Relaxed crystal structures

Be(OH)2 (P-3m1), relaxed in r2SCAN+rVV10:
{"group": "P-3m1", "cell": {"a": 2.743, "c": 4.613}, "sites": [["Be", "1a", 0, 0, 0], ["O", "2d", "1/3", "2/3", 0.1991], ["H", "2d", "1/3", "2/3", 0.4068]]}

Li2BeO2 (P-3m1), relaxed in r2SCAN+rVV10:
{"group": "P-3m1", "cell": {"a": 2.857, "c": 4.892}, "sites": [["Be", "1a", 0, 0, 0], ["O", "2d", "1/3", "2/3", 0.2085], ["Li", "2d", "1/3", "2/3", 0.6497]]}

Al2O3 (P-3m1), relaxed in r2SCAN+rVV10:
{"group": "P-3m1", "cell": {"a": 2.863, "c": 6.645}, "sites": [["O", "1a", 0, 0, 0], ["Al", "2d", "1/3", "2/3", 0.2046], ["O", "2d", "1/3", "2/3", 0.6954]]}
